Relaxed structures: Pm-3m TmTl(110) on I-4 Ni3P(110)

4 cells of TmTl(110) on 3 of Ni3P(110), with [1-1-1] along [1-1-1]; the film is strained by +3.3% and +0.8% in the plane and −2.1% along its normal. The learned potential PET-MAD placed the film on the substrate, for up to three pairs of terminations. DFT then relaxed up to 6 Å on each side of the interface, with the rest of the substrate held and the rest of the film rigid, and the same atoms of each slab alone.

The interface (72 Ni, 24 P, 20 Tl and 20 Tm atoms), relaxed in r2SCAN+rVV10:
136
Lattice="-2.1585 6.2539 0 -10.7924 -6.2539 0 0 0 38.4" pbc="T T F"
Ni -10.772 -3.299 7.341
Ni -6.455 -3.299 7.341
Ni -11.756 -0.89 7.296
Ni -7.439 -0.89 7.296
Ni -3.122 -0.89 7.296
Ni -4.296 2.955 7.341
P -9.606 -1.519 7.468
P -5.288 -1.519 7.468
P -3.13 4.735 7.468
Ni -9.69 0.662 7.577
Ni -5.373 0.662 7.577
Ni -1.056 0.662 7.577
P -9.674 -5.053 7.891
P -7.516 1.201 7.891
P -3.199 1.2 7.891
Ni -8.537 -3.221 8.371
Ni -6.378 3.033 8.371
Ni -2.061 3.033 8.371
Ni -10.809 -1.93 9.424
Ni -6.492 -1.93 9.424
Ni -8.626 -0.668 9.365
Ni -4.309 -0.668 9.365
Ni -4.333 4.324 9.424
Ni -2.15 5.585 9.365
Ni -10.803 -4.321 9.727
Ni -8.645 1.933 9.727
Ni -4.328 1.933 9.727
Ni -10.806 0.707 9.855
Ni -6.489 0.707 9.855
Ni -2.172 0.707 9.855
Ni -8.592 -2.913 10.756
Ni -6.433 3.34 10.756
Ni -2.116 3.341 10.756
P -9.798 -1.033 11.088
P -5.481 -1.033 11.088
P -3.323 5.221 11.088
P -9.635 -4.612 11.618
P -7.477 1.642 11.618
P -3.16 1.642 11.618
Ni -11.951 -0.632 11.666
Ni -7.634 -0.632 11.666
Ni -3.317 -0.632 11.666
Ni -10.813 -2.801 11.984
Ni -6.497 -2.801 11.984
Ni -9.612 1.045 12.043
Ni -5.295 1.045 12.043
Ni -0.979 1.045 12.043
Ni -4.338 3.453 11.984
Ni -3.12 5.213 13.344
Ni -8.642 -3.429 13.371
Ni -9.618 -1.033 13.372
Ni -5.306 -1.036 13.357
Ni -6.489 2.816 13.37
Ni -2.163 2.824 13.373
Ni -9.793 -5.589 13.725
P -3.157 -1.631 13.733
Ni -7.64 0.657 13.732
Ni -3.342 0.676 13.717
P -11.787 -1.62 13.774
P -7.474 -1.624 13.773
P -9.781 1.058 14.307
P -5.46 1.058 14.312
P -1.158 1.079 14.311
Ni -6.434 -3.324 14.643
Ni -4.266 2.935 14.641
Ni -10.739 -3.305 14.652
Ni -2.174 -0.644 15.447
Ni -6.452 -0.655 15.536
Ni -4.347 -1.9 15.621
Ni -10.799 -0.673 15.556
Ni -2.195 4.329 15.644
Ni -8.651 -1.914 15.663
Ni -6.539 1.981 15.943
Ni -8.672 -4.277 15.961
Ni -2.194 1.961 16.022
Ni -10.752 -5.509 16.058
Ni -8.63 0.654 16.112
Ni -4.279 0.717 16.127
Ni -6.381 -2.863 16.995
Ni -4.265 3.433 16.996
Ni -10.684 -2.931 17.071
P -11.907 -1.121 17.433
P -7.581 -0.998 17.404
P -3.324 -0.994 17.374
Ni -1.153 -0.596 17.701
P -9.678 1.607 17.781
P -5.343 1.715 17.751
P -1.035 1.589 17.904
Ni -5.505 -0.456 18.039
Ni -9.763 -0.614 18.056
Ni -9.677 -5.272 18.247
Ni -8.513 -2.802 18.23
Ni -2.181 3.408 18.209
Ni -6.486 3.524 18.2
Ni -7.533 1.133 18.286
Ni -3.23 0.969 18.443
Tm -10.408 -3.146 19.933
Tm -7.803 -0.744 20.244
Tm -1.096 -0.606 20.176
Tl -6.627 -3.701 20.346
Tl -4.398 -0.98 20.416
Tm -5.593 2.093 20.38
Tl -10.947 -0.027 20.534
Tl -2.564 2.531 20.68
Tl -11.002 -5.106 22.897
Tl -8.913 -2.152 22.951
Tm -5.628 -2.193 22.969
Tm -12.099 -1.998 22.959
Tm -3.42 0.769 22.981
Tl -6.731 0.876 23.027
Tm -9.88 1.09 23.039
Tl -4.498 3.956 22.982
Tm -9.934 -3.746 25.561
Tl -6.697 -3.746 25.561
Tl -11.014 -0.619 25.561
Tm -7.776 -0.619 25.561
Tl -4.538 -0.619 25.561
Tm -1.301 -0.619 25.561
Tm -5.618 2.508 25.561
Tl -2.38 2.508 25.561
Tl -11.01 -5.31 28.186
Tm -12.09 -2.182 28.188
Tl -8.852 -2.183 28.186
Tm -5.615 -2.182 28.188
Tm -9.932 0.945 28.188
Tl -6.693 0.944 28.186
Tm -3.457 0.945 28.188
Tl -4.535 4.071 28.186
Tm -9.935 -3.753 30.833
Tm -7.777 -0.626 30.833
Tm -1.301 -0.626 30.833
Tm -5.618 2.501 30.833
Tl -6.693 -3.754 30.945
Tl -11.01 -0.627 30.945
Tl -4.534 -0.627 30.945
Tl -2.376 2.5 30.945

The strained slab of Pm-3m TmTl(110) alone (20 Tl and 20 Tm atoms), relaxed in r2SCAN+rVV10:
40
Lattice="-2.1585 6.2539 0 -10.7924 -6.2539 0 0 0 24" pbc="T T F"
Tl -10.821 -0.819 6.662
Tl -4.346 -0.822 6.662
Tl -8.662 2.312 6.663
Tl -2.187 2.313 6.663
Tm -9.771 -3.904 6.871
Tm -7.61 -0.78 6.88
Tm -5.453 2.347 6.869
Tm -3.295 5.474 6.878
Tl -10.969 -5.383 9.433
Tl -8.819 -2.265 9.434
Tl -6.651 0.873 9.433
Tl -4.502 3.988 9.433
Tm -12.062 -2.262 9.453
Tm -5.587 -2.26 9.453
Tm -9.892 0.86 9.459
Tm -3.417 0.858 9.459
Tm -9.946 -3.782 12.019
Tl -6.709 -3.782 12.019
Tl -11.026 -0.655 12.019
Tm -7.788 -0.655 12.019
Tl -4.55 -0.655 12.019
Tm -1.312 -0.655 12.019
Tm -5.629 2.472 12.019
Tl -2.392 2.472 12.019
Tl -11.022 -5.346 14.645
Tm -12.102 -2.218 14.647
Tl -8.864 -2.22 14.645
Tm -5.627 -2.218 14.647
Tm -9.944 0.909 14.647
Tl -6.705 0.907 14.645
Tm -3.468 0.909 14.647
Tl -4.547 4.035 14.645
Tm -9.947 -3.789 17.292
Tm -7.788 -0.662 17.292
Tm -1.313 -0.662 17.292
Tm -5.63 2.465 17.292
Tl -6.705 -3.79 17.404
Tl -11.021 -0.663 17.404
Tl -4.546 -0.663 17.404
Tl -2.388 2.464 17.404
